Relaxed crystal structures

Ca3Ga4O9 (Cmm2), relaxed in r2SCAN:
{"group": "Cmm2", "cell": {"a": 14.346, "b": 16.776, "c": 5.309}, "sites": [["Ca", "2a", 0, 0, 0], ["Ca", "4d", 0.2401, 0, 0.0519], ["Ca", "4e", 0, 0.4022, 0.0957], ["Ca", "8f", 0.1295, 0.2097, 0.0381], ["Ga", "4d", 0.3878, 0, 0.6121], ["Ga", "4e", 0, 0.2624, 0.532], ["Ga", "8f", 0.1088, 0.0941, 0.5148], ["Ga", "8f", 0.2005, 0.3346, 0.5649], ["O", "2b", 0, 0.5, 0.7802], ["O", "4c", 0.25, 0.25, 0.761], ["O", "4d", 0.1021, 0, 0.343], ["O", "4d", 0.3914, 0, 0.2728], ["O", "4e", 0, 0.1543, 0.4038], ["O", "4e", 0, 0.2718, 0.869], ["O", "8f", 0.1006, 0.3048, 0.3645], ["O", "8f", 0.1133, 0.0899, 0.8505], ["O", "8f", 0.1697, 0.4149, 0.7782], ["O", "8f", 0.207, 0.1393, 0.3412]]}

Ga2MoO6 (P42/mnm), relaxed in r2SCAN:
{"group": "P4_2/mnm", "cell": {"a": 4.58, "c": 8.853}, "sites": [["Ga", "4e", 0, 0, 0.3364], ["Mo", "2a", 0, 0, 0], ["O", "4f", 0.2986, 0.2986, 0], ["O", "8j", 0.3041, 0.3041, 0.3393]]}

Y4Al4O11 (P1), relaxed in r2SCAN:
{"group": "P1", "cell": {"a": 5.183, "b": 5.309, "c": 7.375, "alpha": 89.96, "beta": 89.92, "gamma": 89.84}, "sites": [["Y", "1a", 0, 0, 0], ["Y", "1a", 0.0222, 0.1017, 0.5], ["Y", "1a", 0.4956, 0.6001, 0.5039], ["Y", "1a", 0.5221, 0.4998, 0.0019], ["Al", "1a", 0.0102, 0.5513, 0.2509], ["Al", "1a", 0.0111, 0.5493, 0.7503], ["Al", "1a", 0.5112, 0.0492, 0.751], ["Al", "1a", 0.5113, 0.0505, 0.2516], ["O", "1a", 0.0941, 0.5709, 0.0002], ["O", "1a", 0.2194, 0.8424, 0.294], ["O", "1a", 0.2186, 0.8432, 0.707], ["O", "1a", 0.3032, 0.3432, 0.2966], ["O", "1a", 0.4267, 0.0738, 0], ["O", "1a", 0.5908, 0.0321, 0.5018], ["O", "1a", 0.7177, 0.7579, 0.7944], ["O", "1a", 0.7194, 0.7603, 0.2058], ["O", "1a", 0.8018, 0.2588, 0.7934], ["O", "1a", 0.8037, 0.2583, 0.2066], ["O", "1a", 0.9266, 0.531, 0.5004]]}
